Relaxed structures: I41/amd Sn(110) on P63/mcm Hf5Si3(10-10)

10 cells of Sn(110) on 3 of Hf5Si3(10-10), with [1-10] along [1-210]; the film is strained by +2.8% and −5.0% in the plane and +1.5% along its normal. The learned potential PET-MAD placed the film on the substrate, for up to three pairs of terminations. DFT then relaxed up to 6 Å on each side of the interface, with the rest of the substrate held and the rest of the film rigid, and the same atoms of each slab alone.

The interface (Hf60Si36Sn60), relaxed in r2SCAN+rVV10:
156
Lattice="0 7.8458 0 -16.3683 0 0 0 0 38.4" pbc="T T F"
Si -12.27 0.87 6.932
Si -6.814 0.87 6.932
Si -1.358 0.87 6.932
Si -15.009 6.978 6.929
Si -9.553 6.978 6.929
Si -4.097 6.978 6.929
Hf -15.003 1.866 7.012
Hf -9.547 1.866 7.012
Hf -4.091 1.866 7.012
Hf -12.281 5.982 7.01
Hf -6.824 5.982 7.01
Hf -1.368 5.982 7.01
Hf -12.276 2.942 8.583
Hf -6.819 2.942 8.583
Hf -1.363 2.942 8.583
Hf -15.004 4.902 8.582
Hf -9.548 4.902 8.582
Hf -4.092 4.902 8.582
Hf -13.641 0.001 9.19
Hf -10.912 0.001 9.194
Hf -8.184 0.001 9.19
Hf -5.456 0.001 9.194
Hf -2.728 0.001 9.19
Hf 0 0.001 9.194
Si -15.001 2.39 9.58
Si -9.544 2.39 9.58
Si -4.088 2.39 9.58
Si -12.275 5.456 9.578
Si -6.819 5.456 9.578
Si -1.363 5.456 9.578
Si -15.003 6.304 11.05
Si -9.547 6.304 11.05
Si -4.09 6.304 11.05
Si -12.277 1.54 11.052
Si -6.821 1.54 11.052
Si -1.364 1.54 11.052
Hf -13.641 3.924 11.446
Hf -10.913 3.922 11.447
Hf -8.185 3.924 11.446
Hf -5.457 3.922 11.447
Hf -2.728 3.924 11.446
Hf -0.001 3.922 11.447
Hf -15.004 0.991 11.991
Hf -9.548 0.991 11.991
Hf -4.092 0.991 11.991
Hf -12.276 6.855 11.991
Hf -6.82 6.855 11.991
Hf -1.364 6.855 11.991
Hf -12.276 1.981 13.707
Hf -6.82 1.981 13.707
Hf -1.364 1.981 13.707
Si -15.004 3.064 13.707
Si -9.548 3.064 13.707
Si -4.092 3.064 13.707
Si -12.276 4.782 13.707
Si -6.82 4.782 13.707
Si -1.364 4.782 13.707
Hf -15.004 5.865 13.707
Hf -9.548 5.865 13.707
Hf -4.092 5.865 13.707
Hf -15.005 0.973 15.364
Hf -9.552 0.967 15.359
Hf -4.091 0.969 15.391
Hf -12.281 6.897 15.359
Hf -6.822 6.854 15.404
Hf -1.361 6.852 15.412
Hf -16.36 3.923 15.983
Hf -13.64 3.922 15.95
Hf -10.914 3.917 15.951
Hf -8.191 3.934 15.982
Hf -5.457 3.913 16.002
Hf -2.723 3.913 15.999
Si -6.833 1.511 16.347
Si -15 6.34 16.343
Si -12.276 1.528 16.372
Si -1.368 1.506 16.361
Si -9.58 6.341 16.362
Si -4.082 6.312 16.367
Si -9.59 2.357 17.736
Si -12.257 5.487 17.691
Si -14.952 2.355 17.764
Si -4.08 2.332 17.878
Si -6.837 5.481 17.896
Si -1.347 5.464 17.905
Hf -5.457 7.821 18.235
Hf -16.345 0.017 18.319
Hf -8.22 0.024 18.307
Hf -13.624 7.819 18.299
Hf -2.713 7.811 18.308
Hf -10.941 0.023 18.378
Hf -12.281 2.923 18.743
Hf -6.897 2.926 18.685
Hf -1.272 2.895 18.707
Hf -14.95 4.949 18.664
Hf -9.59 4.946 18.686
Hf -4.092 4.869 18.745
Sn -12.225 5.46 20.374
Sn -9.48 2.577 20.481
Sn -15.147 2.761 20.593
Sn -6.71 0.701 20.792
Sn -14.969 7.004 20.903
Sn -9.473 7.036 20.928
Sn -1.329 0.712 21.012
Sn -12.678 1.015 21.04
Sn -4.124 6.958 20.972
Sn -5.508 3.497 21.119
Sn -2.628 3.529 21.179
Sn -10.46 1.201 23.03
Sn -8.775 5.135 23.045
Sn -3.837 1.366 23.058
Sn -15.285 5.194 23.089
Sn -5.666 5.361 23.197
Sn -1.857 5.412 23.169
Sn -12.07 5.22 23.373
Sn -15.857 1.827 23.464
Sn -7.131 1.186 23.556
Sn -10.584 3.368 25.239
Sn -4.195 3.539 25.214
Sn -15.486 7.301 25.231
Sn -9.045 7.263 25.19
Sn -2.506 7.442 25.217
Sn -13.797 3.323 25.25
Sn -7.462 3.481 25.284
Sn -1.116 3.49 25.294
Sn -12.391 7.423 25.252
Sn -5.588 7.337 25.367
Sn -15.038 1.575 27.326
Sn -11.764 1.575 27.326
Sn -8.491 1.575 27.326
Sn -5.217 1.575 27.326
Sn -1.944 1.575 27.326
Sn -13.401 5.498 27.326
Sn -10.128 5.498 27.326
Sn -6.854 5.498 27.326
Sn -3.58 5.498 27.326
Sn -0.307 5.498 27.326
Sn -15.858 3.536 29.462
Sn -12.585 3.536 29.462
Sn -9.311 3.536 29.462
Sn -6.037 3.536 29.462
Sn -2.764 3.536 29.462
Sn -14.222 7.458 29.462
Sn -10.948 7.458 29.462
Sn -7.674 7.458 29.462
Sn -4.401 7.458 29.462
Sn -1.127 7.458 29.462
Sn -13.396 1.569 31.519
Sn -10.122 1.569 31.519
Sn -6.848 1.569 31.519
Sn -3.575 1.569 31.519
Sn -0.301 1.569 31.519
Sn -15.032 5.492 31.519
Sn -11.759 5.492 31.519
Sn -8.485 5.492 31.519
Sn -5.211 5.492 31.519
Sn -1.938 5.492 31.519

The strained slab of I41/amd Sn(110) alone (Sn60), relaxed in r2SCAN+rVV10:
60
Lattice="0 7.8458 0 -16.3683 0 0 0 0 24" pbc="T T F"
Sn -15.262 3.076 6.808
Sn -11.989 3.076 6.807
Sn -8.715 3.077 6.807
Sn -5.442 3.076 6.808
Sn -2.167 3.075 6.808
Sn -13.625 6.999 6.807
Sn -10.351 6.998 6.808
Sn -7.077 6.998 6.808
Sn -3.804 6.998 6.808
Sn -0.53 6.999 6.808
Sn -13.588 1.352 8.766
Sn -10.313 1.353 8.765
Sn -7.041 1.353 8.766
Sn -3.767 1.352 8.766
Sn -0.493 1.352 8.767
Sn -15.224 5.276 8.766
Sn -11.951 5.275 8.766
Sn -8.677 5.275 8.767
Sn -5.403 5.275 8.767
Sn -2.13 5.275 8.766
Sn -13.807 3.398 10.974
Sn -10.534 3.399 10.974
Sn -7.26 3.398 10.974
Sn -3.986 3.398 10.974
Sn -0.713 3.399 10.974
Sn -15.444 7.321 10.974
Sn -12.171 7.321 10.974
Sn -8.898 7.321 10.974
Sn -5.624 7.321 10.974
Sn -2.35 7.321 10.974
Sn -15.161 1.636 13.003
Sn -11.887 1.636 13.003
Sn -8.614 1.636 13.003
Sn -5.34 1.636 13.003
Sn -2.067 1.636 13.003
Sn -13.524 5.559 13.003
Sn -10.251 5.559 13.003
Sn -6.977 5.559 13.003
Sn -3.703 5.559 13.003
Sn -0.43 5.559 13.003
Sn -15.981 3.597 15.139
Sn -12.708 3.597 15.139
Sn -9.434 3.597 15.139
Sn -6.16 3.597 15.139
Sn -2.887 3.597 15.139
Sn -14.345 7.52 15.139
Sn -11.071 7.52 15.139
Sn -7.797 7.52 15.139
Sn -4.524 7.52 15.139
Sn -1.25 7.52 15.139
Sn -13.519 1.631 17.196
Sn -10.245 1.631 17.196
Sn -6.971 1.631 17.196
Sn -3.698 1.631 17.196
Sn -0.424 1.631 17.196
Sn -15.155 5.553 17.196
Sn -11.882 5.553 17.196
Sn -8.608 5.553 17.196
Sn -5.334 5.553 17.196
Sn -2.061 5.553 17.196

The interface (Hf60Si36Sn60), relaxed in r2SCAN+rVV10:
156
Lattice="0 7.8458 0 -16.3683 0 0 0 0 38.4" pbc="T T F"
Hf -12.274 2.814 7.238
Hf -6.818 2.814 7.238
Hf -1.361 2.814 7.238
Hf -15.008 5.035 7.237
Hf -9.552 5.035 7.237
Hf -4.096 5.035 7.237
Hf -10.912 0.001 7.683
Hf -5.456 0.001 7.683
Hf 0 0.001 7.683
Hf -13.64 7.845 7.68
Hf -8.184 7.845 7.68
Hf -2.728 7.845 7.68
Si -15 2.407 7.881
Si -9.544 2.407 7.881
Si -4.088 2.407 7.881
Si -12.275 5.44 7.876
Si -6.819 5.44 7.876
Si -1.363 5.44 7.876
Si -12.278 1.504 9.577
Si -6.822 1.504 9.577
Si -1.366 1.504 9.577
Si -15.005 6.341 9.576
Si -9.548 6.341 9.576
Si -4.092 6.341 9.576
Hf -13.641 3.925 9.866
Hf -10.913 3.923 9.868
Hf -8.185 3.925 9.866
Hf -5.457 3.923 9.868
Hf -2.729 3.925 9.866
Hf -0.001 3.923 9.868
Hf -15.006 1.008 10.459
Hf -9.55 1.008 10.459
Hf -4.094 1.008 10.459
Hf -12.28 6.837 10.458
Hf -6.824 6.837 10.458
Hf -1.367 6.837 10.458
Hf -12.276 1.981 12.173
Hf -6.82 1.981 12.173
Hf -1.364 1.981 12.173
Si -15.004 3.064 12.173
Si -9.548 3.064 12.173
Si -4.092 3.064 12.173
Si -12.276 4.782 12.173
Si -6.82 4.782 12.173
Si -1.364 4.782 12.173
Hf -15.004 5.865 12.173
Hf -9.548 5.865 12.173
Hf -4.092 5.865 12.173
Hf -15.004 0.991 13.889
Hf -9.548 0.991 13.889
Hf -4.092 0.991 13.889
Hf -12.276 6.855 13.889
Hf -6.82 6.855 13.889
Hf -1.364 6.855 13.889
Hf -16.365 3.923 14.446
Hf -13.638 3.917 14.425
Hf -10.91 3.917 14.434
Hf -8.183 3.919 14.455
Hf -5.454 3.927 14.463
Hf -2.724 3.931 14.461
Si -12.275 1.531 14.814
Si -6.817 1.547 14.849
Si -1.367 1.55 14.838
Si -15.008 6.307 14.813
Si -9.535 6.302 14.821
Si -4.091 6.308 14.856
Si -14.974 2.381 16.312
Si -9.566 2.365 16.329
Si -4.081 2.387 16.31
Si -12.282 5.43 16.304
Si -6.82 5.483 16.309
Si -1.351 5.486 16.317
Hf -16.341 0.016 16.684
Hf -5.457 0.02 16.702
Hf -2.705 0.023 16.702
Hf -13.631 7.825 16.673
Hf -10.924 7.812 16.674
Hf -8.204 7.844 16.702
Hf -12.283 2.919 17.222
Hf -14.969 4.885 17.209
Hf -9.582 4.866 17.232
Hf -6.845 3.027 17.328
Hf -1.302 3.013 17.299
Hf -4.078 4.845 17.338
Si -12.256 0.815 18.866
Si -6.849 0.972 18.852
Si -1.276 0.979 18.872
Hf -4.067 1.733 18.914
Hf -6.795 6.147 18.92
Hf -1.384 6.145 18.948
Si -15.015 6.923 18.851
Si -9.591 6.878 18.86
Si -4.084 6.911 18.853
Hf -9.614 1.736 18.991
Hf -14.866 1.845 18.952
Hf -12.313 5.888 18.951
Sn -8.551 4.176 20.074
Sn -15.769 4.317 20.129
Sn -2.47 3.785 20.186
Sn -5.528 3.878 20.194
Sn -11.96 3.285 20.283
Sn -13.716 7.7 21.105
Sn -10.546 7.679 21.226
Sn -0.53 0.018 21.282
Sn -7.19 0.118 21.367
Sn -3.949 7.795 21.376
Sn -9.178 2.227 22.489
Sn -15.737 2.358 22.617
Sn -11.965 5.413 22.585
Sn -2.154 5.667 22.733
Sn -5.383 5.633 22.802
Sn -8.575 5.654 22.822
Sn -5.812 2.249 22.891
Sn -2.608 2.197 22.869
Sn -12.689 2.028 22.95
Sn -15.166 5.675 22.959
Sn -8.913 0.018 25.025
Sn -15.532 0.057 25.031
Sn -10.497 3.949 25.008
Sn -12.038 7.765 25
Sn -5.629 0.017 25.056
Sn -7.269 3.897 25.067
Sn -0.686 3.912 25.052
Sn -13.778 3.956 25.098
Sn -3.978 4.005 25.082
Sn -2.342 7.843 25.052
Sn -14.258 1.839 27.09
Sn -10.984 1.839 27.09
Sn -7.711 1.839 27.09
Sn -4.437 1.839 27.09
Sn -1.163 1.839 27.09
Sn -15.895 5.762 27.09
Sn -12.621 5.762 27.09
Sn -9.348 5.762 27.09
Sn -6.074 5.762 27.09
Sn -2.8 5.762 27.09
Sn -15.078 3.8 29.226
Sn -11.805 3.8 29.226
Sn -8.531 3.8 29.226
Sn -5.257 3.8 29.226
Sn -1.984 3.8 29.226
Sn -13.441 7.723 29.226
Sn -10.168 7.723 29.226
Sn -6.894 7.723 29.226
Sn -3.62 7.723 29.226
Sn -0.347 7.723 29.226
Sn -15.889 1.833 31.283
Sn -12.615 1.833 31.283
Sn -9.342 1.833 31.283
Sn -6.068 1.833 31.283
Sn -2.794 1.833 31.283
Sn -14.252 5.756 31.283
Sn -10.979 5.756 31.283
Sn -7.705 5.756 31.283
Sn -4.431 5.756 31.283
Sn -1.158 5.756 31.283

The interface (Hf60Si36Sn60), relaxed in r2SCAN+rVV10:
156
Lattice="0 7.8458 0 -16.3683 0 0 0 0 38.4" pbc="T T F"
Si -15.008 2.375 6.939
Si -9.551 2.375 6.939
Si -4.095 2.375 6.939
Si -12.278 5.475 6.938
Si -6.822 5.475 6.938
Si -1.366 5.475 6.938
Hf -13.642 0.007 7.308
Hf -10.914 0.001 7.309
Hf -8.186 0.007 7.308
Hf -5.458 0.001 7.309
Hf -2.729 0.007 7.308
Hf -0.002 0.001 7.309
Hf -12.277 2.916 7.78
Hf -6.821 2.916 7.78
Hf -1.365 2.916 7.78
Hf -15.006 4.935 7.773
Hf -9.55 4.935 7.773
Hf -4.094 4.935 7.773
Si -12.276 0.881 9.56
Si -6.82 0.881 9.56
Si -1.364 0.881 9.56
Hf -15.005 1.959 9.605
Hf -9.549 1.959 9.605
Hf -4.093 1.959 9.605
Hf -12.278 5.891 9.604
Hf -6.822 5.891 9.604
Hf -1.366 5.891 9.604
Si -15.005 6.966 9.558
Si -9.549 6.966 9.558
Si -4.092 6.966 9.558
Hf -12.276 2.935 11.29
Hf -6.819 2.935 11.29
Hf -1.363 2.935 11.29
Hf -15.005 4.912 11.292
Hf -9.549 4.912 11.292
Hf -4.093 4.912 11.292
Hf -13.64 0 11.838
Hf -10.912 0 11.838
Hf -8.184 0 11.838
Hf -5.456 0 11.838
Hf -2.728 0 11.838
Hf 0 0 11.838
Si -15.004 2.391 12.227
Si -9.548 2.391 12.227
Si -4.092 2.391 12.227
Si -12.276 5.455 12.227
Si -6.82 5.455 12.227
Si -1.364 5.455 12.227
Si -12.276 1.532 13.715
Si -6.82 1.532 13.715
Si -1.364 1.532 13.715
Si -15.004 6.314 13.715
Si -9.548 6.314 13.715
Si -4.092 6.314 13.715
Hf -13.642 3.923 14.124
Hf -10.908 3.918 14.107
Hf -8.18 3.921 14.119
Hf -5.454 3.921 14.126
Hf -2.726 3.922 14.131
Hf -0.004 3.921 14.111
Hf -12.272 6.863 14.646
Hf -15.001 0.988 14.676
Hf -9.552 0.988 14.682
Hf -4.096 0.987 14.684
Hf -6.813 6.857 14.671
Hf -1.367 6.856 14.677
Hf -15.012 5.888 16.334
Hf -9.516 5.883 16.342
Hf -12.272 2.008 16.361
Hf -6.84 1.991 16.361
Hf -1.356 1.987 16.351
Si -15.035 3.068 16.382
Si -9.558 3.077 16.393
Si -4.102 3.062 16.409
Si -12.236 4.81 16.352
Si -6.808 4.781 16.399
Si -1.349 4.772 16.41
Hf -4.084 5.857 16.362
Hf -12.255 6.948 17.963
Hf -14.992 1.024 18.126
Hf -9.56 1.044 18.141
Hf -4.07 1 18.107
Hf -1.329 6.812 18.128
Hf -6.819 6.868 18.058
Hf -13.62 3.984 18.557
Hf -16.329 3.935 18.728
Hf -5.475 3.944 18.727
Hf -2.695 3.87 18.71
Hf -10.921 3.995 18.672
Hf -8.216 3.959 18.683
Si -1.34 1.468 18.929
Si -14.884 6.302 18.925
Si -9.616 6.337 18.923
Si -6.788 1.529 18.956
Si -12.306 1.571 19
Si -4.029 6.317 18.956
Sn -12.35 5.934 20.734
Sn -8.333 7.773 20.788
Sn -10.387 2.115 20.933
Sn -4.181 2.395 20.92
Sn -14.467 2.515 20.883
Sn -2.107 5.903 20.948
Sn -5.889 6.111 20.933
Sn -16.082 7.625 20.857
Sn -1.151 2.9 21.348
Sn -7.043 3.259 21.326
Sn -9.637 4.888 21.585
Sn -11.624 0.21 22.857
Sn -4.731 0.318 22.883
Sn -13.164 4.381 23.047
Sn -1.742 0.526 23.168
Sn -3.346 4.323 23.194
Sn -16.076 4.839 23.186
Sn -14.513 0.71 23.3
Sn -7.637 1.12 23.464
Sn -6.273 4.736 23.731
Sn -12.335 2.444 25.168
Sn -15.736 2.602 25.226
Sn -10.736 6.441 25.226
Sn -5.497 2.364 25.333
Sn -2.456 2.455 25.305
Sn -9.393 2.654 25.296
Sn -13.949 6.351 25.274
Sn -4.041 6.407 25.308
Sn -0.895 6.443 25.305
Sn -7.777 6.589 25.319
Sn -13.118 0.528 27.342
Sn -9.845 0.528 27.342
Sn -6.571 0.528 27.342
Sn -3.297 0.528 27.342
Sn -0.024 0.528 27.342
Sn -14.755 4.451 27.342
Sn -11.482 4.451 27.342
Sn -8.208 4.451 27.342
Sn -4.934 4.451 27.342
Sn -1.661 4.451 27.342
Sn -13.939 2.489 29.478
Sn -10.665 2.489 29.478
Sn -7.391 2.489 29.478
Sn -4.118 2.489 29.478
Sn -0.844 2.489 29.478
Sn -15.576 6.412 29.478
Sn -12.302 6.412 29.478
Sn -9.028 6.412 29.478
Sn -5.755 6.412 29.478
Sn -2.481 6.412 29.478
Sn -14.75 0.522 31.535
Sn -11.476 0.522 31.535
Sn -8.202 0.522 31.535
Sn -4.929 0.522 31.535
Sn -1.655 0.522 31.535
Sn -13.113 4.445 31.535
Sn -9.839 4.445 31.535
Sn -6.565 4.445 31.535
Sn -3.292 4.445 31.535
Sn -0.018 4.445 31.535
